Relaxed structures: Pnnm Pd2B(110) on P63/mcm Hf5Si3(10-11)

3 cells of Pd2B(110) on 1 of Hf5Si3(10-11), with [1-1-1] along [1-210]; the film is strained by +2.8% and +1.5% in the plane and −1.3% along its normal. The learned potential PET-MAD placed the film on the substrate, for up to three pairs of terminations. DFT then relaxed up to 6 Å on each side of the interface, with the rest of the substrate held and the rest of the film rigid, and the same atoms of each slab alone.

The interface (24 B, 30 Hf, 48 Pd and 18 Si atoms), relaxed in r2SCAN+rVV10:
120
Lattice="7.8458 0 0 3.9229 8.7142 0 0 0 40.32" pbc="T T F"
Hf 2.992 3.621 7.311
Si 5.459 4.537 7.727
Hf 3.986 6.858 7.709
Si 7.102 0.679 8.188
Hf 1.989 0.719 8.251
Hf 7.868 3.343 8.277
Si 9.421 5.577 8.557
Hf 4.906 2.002 9.19
Hf 6.858 6.407 9.219
Si 2.373 2.799 9.826
Hf 3.924 5.123 9.921
Si 4.753 7.724 10.223
Hf 9.8 7.699 10.2
Hf 7.856 1.657 10.613
Si 6.316 3.942 10.636
Hf 2.929 0.316 11.309
Hf 8.822 4.673 11.301
Si 5.46 1.048 11.901
Hf 3.934 3.37 12.027
Si 3.068 5.991 12.375
Hf 5.873 5.981 12.361
Hf 3.923 8.598 12.724
Si 1.532 2.201 12.835
Hf 6.855 2.932 13.423
Hf 8.836 7.316 13.444
Si 6.314 8.047 14.031
Hf 3.922 1.662 14.163
Hf 1.984 4.279 14.497
Si 4.79 4.274 14.494
Si 6.308 0.52 14.921
Hf 3.904 6.888 14.851
Hf 0.997 1.215 15.537
Hf 6.848 5.599 15.605
Si 9.375 6.275 16.283
Hf 7.861 8.611 16.271
Si 3.07 2.486 16.729
Hf 5.854 2.538 16.652
Hf 3.944 5.107 16.974
Si 5.442 7.552 17.054
Hf 8.745 3.795 17.529
Hf 10.764 8.316 17.559
Si 6.253 4.506 18.455
Hf 7.719 6.901 18.515
Si 4.692 0.914 18.705
Hf 1.868 0.867 18.87
Si 10.134 5.745 18.966
Hf 3.736 3.401 19.312
Hf 4.779 6.581 19.53
Pd 6.811 2.005 19.946
Pd 8.194 4.661 20.124
Pd 9.853 7.881 20.168
Pd 4.28 1.367 21.252
Pd 5.588 4.335 21.346
Pd 6.912 7.208 21.318
Pd 1.732 2.495 21.39
B 8.877 6.336 21.45
Pd 3.011 5.409 21.548
B 2.392 0.5 21.553
B 6.32 0.6 21.62
B 7.556 3.346 21.58
Pd 4.39 8.434 21.592
B 3.645 3.399 21.777
B 4.895 6.359 21.946
Pd 6.921 2.001 22.943
Pd 8.306 4.847 22.877
Pd 9.535 7.774 22.896
Pd 3.013 0.23 23.58
Pd 4.414 3.048 23.631
Pd 5.831 5.949 23.681
Pd 1.594 2.603 24.602
Pd 2.919 5.491 24.582
Pd 4.209 8.388 24.596
B 8.823 4.629 24.931
B 10.129 7.511 24.927
B 3.563 1.692 24.982
B 7.533 1.691 24.956
B 4.888 4.599 24.992
B 6.198 7.538 24.982
Pd 5.582 0.814 25.28
Pd 6.904 3.723 25.302
Pd 8.211 6.645 25.281
Pd 2.715 0.342 26.319
Pd 4.023 3.247 26.319
Pd 5.331 6.152 26.319
Pd 7.964 1.512 27
Pd 9.272 4.417 27
Pd 10.58 7.321 27
Pd 5.12 1.008 28.086
Pd 6.428 3.913 28.086
Pd 7.735 6.818 28.086
B 3.191 0.13 28.354
B 7.117 0.144 28.363
B 4.498 3.035 28.354
B 8.425 3.048 28.363
B 5.806 5.939 28.354
B 9.733 5.953 28.363
Pd 2.566 2.157 28.661
Pd 3.874 5.062 28.661
Pd 5.182 7.967 28.661
Pd 7.582 1.676 29.732
Pd 8.889 4.581 29.732
Pd 10.197 7.486 29.732
Pd 4.964 2.832 30.363
Pd 6.272 5.737 30.363
Pd 7.579 8.641 30.363
Pd 2.102 2.359 31.557
Pd 3.409 5.263 31.557
Pd 4.717 8.168 31.557
B 4.114 1.468 31.77
B 8.058 1.459 31.819
B 5.421 4.373 31.77
B 9.365 4.364 31.819
B 6.729 7.277 31.77
B 10.673 7.269 31.819
Pd 6.133 0.574 31.99
Pd 7.44 3.479 31.99
Pd 8.748 6.384 31.99
Pd 3.321 0.079 33.032
Pd 4.628 2.984 33.032
Pd 5.936 5.888 33.032

The strained slab of Pnnm Pd2B(110) alone (24 B and 48 Pd atoms), relaxed in r2SCAN+rVV10:
72
Lattice="7.8458 0 0 3.9229 8.7142 0 0 0 25.92" pbc="T T F"
Pd 7.397 1.757 6.623
Pd 8.704 4.662 6.623
Pd 10.012 7.567 6.623
Pd 4.566 1.273 7.611
Pd 5.873 4.177 7.611
Pd 7.181 7.082 7.611
B 2.629 0.392 7.801
B 3.936 3.297 7.801
B 5.244 6.201 7.801
B 6.566 0.385 7.899
B 7.873 3.289 7.899
B 9.181 6.194 7.899
Pd 2.048 2.393 8.081
Pd 3.355 5.297 8.081
Pd 4.663 8.202 8.081
Pd 6.993 1.946 9.281
Pd 8.3 4.851 9.281
Pd 9.608 7.755 9.281
Pd 3.078 0.189 9.878
Pd 4.385 3.093 9.878
Pd 5.693 5.998 9.878
Pd 1.56 2.614 10.934
Pd 2.868 5.518 10.934
Pd 4.175 8.423 10.934
B 3.543 1.727 11.245
B 4.851 4.632 11.245
B 6.158 7.537 11.245
B 7.473 1.732 11.276
B 8.781 4.636 11.276
B 10.088 7.541 11.276
Pd 5.527 0.855 11.599
Pd 6.835 3.76 11.599
Pd 8.143 6.664 11.599
Pd 2.694 0.363 12.611
Pd 4.002 3.268 12.611
Pd 5.309 6.172 12.611
Pd 7.943 1.532 13.293
Pd 9.251 4.437 13.293
Pd 10.558 7.342 13.293
Pd 5.099 1.029 14.378
Pd 6.406 3.933 14.378
Pd 7.714 6.838 14.378
B 3.169 0.15 14.646
B 4.477 3.055 14.646
B 5.785 5.96 14.646
B 7.096 0.164 14.655
B 8.404 3.069 14.655
B 9.711 5.973 14.655
Pd 2.545 2.178 14.953
Pd 3.853 5.082 14.953
Pd 5.16 7.987 14.953
Pd 7.56 1.697 16.024
Pd 8.868 4.601 16.024
Pd 10.176 7.506 16.024
Pd 4.943 2.852 16.655
Pd 6.25 5.757 16.655
Pd 7.558 8.662 16.655
Pd 2.08 2.379 17.849
Pd 3.388 5.284 17.849
Pd 4.696 8.188 17.849
B 4.093 1.488 18.062
B 8.036 1.48 18.111
B 5.4 4.393 18.062
B 9.344 4.384 18.111
B 6.708 7.298 18.062
B 10.651 7.289 18.111
Pd 6.111 0.595 18.282
Pd 7.419 3.499 18.282
Pd 8.726 6.404 18.282
Pd 3.299 0.099 19.324
Pd 4.607 3.004 19.324
Pd 5.914 5.909 19.324

The interface (24 B, 30 Hf, 48 Pd and 18 Si atoms), relaxed in r2SCAN+rVV10:
120
Lattice="7.8458 0 0 3.9229 8.7142 0 0 0 40.32" pbc="T T F"
Hf 8.03 5.395 7.254
Si 6.276 7.331 7.531
Hf 2.909 3.691 8.163
Hf 8.661 8.136 8.316
Hf 3.805 6.84 8.419
Si 5.504 4.614 8.462
Si 7.007 0.642 9.097
Hf 1.93 0.699 9.091
Hf 7.842 3.335 9.248
Si 9.386 5.665 9.499
Hf 4.897 2.039 10.109
Hf 6.872 6.366 10.171
Si 2.373 2.779 10.706
Hf 3.935 5.095 10.742
Si 4.729 7.722 11.076
Hf 9.818 7.672 11.207
Hf 7.847 1.648 11.513
Si 6.313 3.927 11.592
Hf 2.922 0.321 12.186
Hf 8.83 4.651 12.208
Si 5.455 1.041 12.802
Hf 3.923 3.358 12.913
Si 3.064 5.978 13.268
Hf 5.865 5.978 13.268
Hf 3.923 8.598 13.623
Si 1.532 2.201 13.734
Hf 6.865 2.926 14.324
Hf 8.84 7.3 14.341
Si 6.308 8.036 14.945
Hf 3.928 1.622 15.034
Si 4.777 4.226 15.449
Hf 1.998 4.258 15.397
Si 6.341 0.467 15.835
Hf 3.916 6.819 15.789
Hf 6.911 5.619 16.296
Hf 1.002 1.239 16.429
Si 9.421 6.22 17.211
Hf 7.906 8.592 17.19
Hf 5.878 2.468 17.515
Si 3.113 2.556 17.468
Si 5.522 7.455 17.89
Hf 3.97 5.095 18.198
Hf 10.799 8.236 18.498
Si 6.592 4.641 18.654
Hf 9.016 3.791 18.796
Hf 2.004 0.908 19.508
Hf 7.806 6.818 19.495
Si 4.75 0.703 19.622
Pd 6.945 1.933 20.171
Pd 4.737 7.096 20.274
Pd 5.512 4.422 20.603
B 2.113 2.931 20.979
Pd 2.76 5.028 21.042
B 7.702 0.126 21.165
B 3.537 0.006 21.378
Pd 9.633 7.918 21.407
Pd 4.087 2.137 21.456
B 8.79 5.905 21.622
Pd 8.18 3.898 21.764
B 6.192 2.963 21.936
B 4.778 5.794 21.952
Pd 1.625 0.948 22.133
Pd 6.885 6.757 22.11
Pd 6.774 1.34 22.953
Pd 4.037 7.339 22.989
Pd 5.124 4.213 23.212
Pd 4.023 0.241 23.627
Pd 2.508 3.152 23.611
Pd 9.284 6.074 23.655
Pd 7.683 3.639 24.704
Pd 6.387 6.531 24.811
Pd 1.204 0.733 24.866
B 3.193 1.657 24.95
B 7.105 1.609 25.032
B 9.674 4.511 25.017
B 8.388 7.434 25.014
B 5.746 4.5 25.14
B 4.451 7.427 25.056
Pd 10.375 8.318 25.314
Pd 5.162 2.437 25.373
Pd 3.806 5.431 25.376
Pd 3.658 0.098 26.397
Pd 2.351 3.003 26.397
Pd 8.889 5.908 26.397
Pd 7.6 1.834 27.078
Pd 6.292 4.738 27.078
Pd 4.984 7.643 27.078
Pd 4.755 2.337 28.163
Pd 3.448 5.242 28.163
Pd 9.986 8.147 28.163
B 0.214 0.297 28.441
B 4.134 0.311 28.431
B 2.826 3.216 28.431
B 6.753 3.202 28.441
B 5.445 6.107 28.441
B 9.364 6.12 28.431
Pd 2.202 1.188 28.739
Pd 8.74 4.093 28.739
Pd 7.432 6.998 28.739
Pd 7.217 1.669 29.809
Pd 5.909 4.574 29.809
Pd 4.602 7.479 29.809
Pd 4.599 0.514 30.44
Pd 3.292 3.418 30.44
Pd 9.83 6.323 30.44
Pd 1.737 0.987 31.634
Pd 8.275 3.892 31.634
Pd 6.968 6.796 31.634
B 3.749 1.877 31.848
B 2.441 4.782 31.848
B 8.98 7.687 31.848
B 7.693 1.886 31.896
B 6.385 4.791 31.896
B 5.078 7.696 31.896
Pd 5.768 2.771 32.067
Pd 4.46 5.676 32.067
Pd 10.998 8.581 32.067
Pd 4.263 0.362 33.11
Pd 2.956 3.267 33.11
Pd 9.494 6.171 33.11

The interface (24 B, 30 Hf, 48 Pd and 18 Si atoms), relaxed in r2SCAN+rVV10:
120
Lattice="7.8458 0 0 3.9229 8.7142 0 0 0 40.32" pbc="T T F"
Si 6.973 0.913 7.306
Hf 1.746 0.545 7.597
Hf 7.725 3.494 7.597
Si 9.38 5.567 7.89
Hf 4.889 1.964 8.517
Hf 7.046 6.453 8.717
Si 2.353 2.86 8.831
Hf 4.045 5.163 8.793
Hf 9.903 7.758 9.312
Si 4.783 7.648 9.559
Hf 7.86 1.678 9.8
Si 6.295 3.981 9.818
Hf 2.921 0.349 10.502
Hf 8.817 4.658 10.544
Si 5.458 1.035 11.089
Hf 3.917 3.398 11.123
Si 3.105 6.023 11.446
Hf 5.877 5.96 11.582
Hf 3.911 8.633 11.937
Si 1.542 2.224 12.017
Hf 6.855 2.932 12.588
Hf 8.836 7.316 12.609
Si 6.314 8.047 13.196
Hf 3.923 1.65 13.307
Hf 1.981 4.27 13.662
Si 4.782 4.27 13.662
Hf 3.923 6.89 14.016
Si 6.309 0.492 14.148
Hf 0.996 1.233 14.714
Hf 6.88 5.581 14.741
Si 9.389 6.325 15.392
Hf 7.844 8.625 15.448
Si 3.081 2.552 15.799
Hf 5.87 2.557 15.816
Hf 3.961 5.161 16.133
Si 5.458 7.471 16.228
Hf 10.819 8.282 16.832
Hf 8.829 3.862 16.874
Si 6.309 4.623 17.494
Hf 7.753 6.959 17.66
Hf 1.938 0.829 17.819
Si 4.784 0.816 17.884
Si 10.186 5.862 18.127
Hf 4.022 3.425 18.322
Hf 6.919 2.092 19.025
Hf 4.894 6.609 18.962
Si 1.594 2.844 19.422
Hf 7.726 5.008 19.789
Pd 9.351 7.54 19.952
Pd 3.735 1.318 20.068
Pd 2.717 4.836 20.265
Pd 5.213 3.82 21.063
Pd 6.398 7.855 21.242
B 5.725 5.844 21.334
B 0.57 0.101 21.365
B 3.21 3.051 21.386
B 7.19 3.096 21.37
Pd 6.469 1.008 21.496
B 4.484 0.069 21.554
B 9.479 6.026 21.617
Pd 3.822 6.883 21.553
Pd 1.214 2.076 21.664
Pd 7.594 5.155 22.337
Pd 3.963 1.675 22.827
Pd 2.529 4.49 22.889
Pd 9.241 7.528 22.942
Pd 0.319 0.021 23.56
Pd 6.709 2.841 23.559
Pd 5.22 5.668 23.572
Pd 1.636 2.354 24.642
Pd 6.878 8.134 24.573
B 3.54 1.453 24.907
B 7.499 1.458 24.933
B 6.162 4.35 24.909
Pd 8.184 5.257 24.895
B 4.903 7.271 24.909
B 2.301 4.375 24.973
B 8.813 7.298 24.987
Pd 5.493 0.616 25.214
Pd 4.192 3.457 25.238
Pd 2.912 6.415 25.19
Pd 0.479 0.086 26.301
Pd 7.018 2.991 26.301
Pd 5.71 5.895 26.301
Pd 3.076 1.255 26.982
Pd 9.614 4.16 26.982
Pd 8.307 7.065 26.982
Pd 5.92 0.752 28.067
Pd 4.613 3.656 28.067
Pd 3.305 6.561 28.067
B 2.615 2.792 28.345
B 6.542 2.778 28.336
B 5.234 5.683 28.336
B 9.154 5.697 28.345
B 3.927 8.588 28.336
B 7.846 8.601 28.345
Pd 8.474 1.901 28.643
Pd 7.166 4.806 28.643
Pd 5.859 7.71 28.643
Pd 3.459 1.42 29.713
Pd 2.151 4.324 29.713
Pd 8.689 7.229 29.713
Pd 6.076 2.575 30.344
Pd 4.769 5.48 30.344
Pd 11.307 8.385 30.344
Pd 1.093 2.102 31.538
Pd 7.631 5.007 31.538
Pd 6.323 7.912 31.538
B 2.983 1.203 31.801
B 6.927 1.212 31.752
B 5.619 4.116 31.752
B 9.521 4.107 31.801
B 4.311 7.021 31.752
B 8.213 7.012 31.801
Pd 4.908 0.318 31.971
Pd 3.6 3.223 31.971
Pd 10.139 6.127 31.971
Pd 6.412 2.727 33.014
Pd 5.105 5.632 33.014
Pd 11.643 8.537 33.014
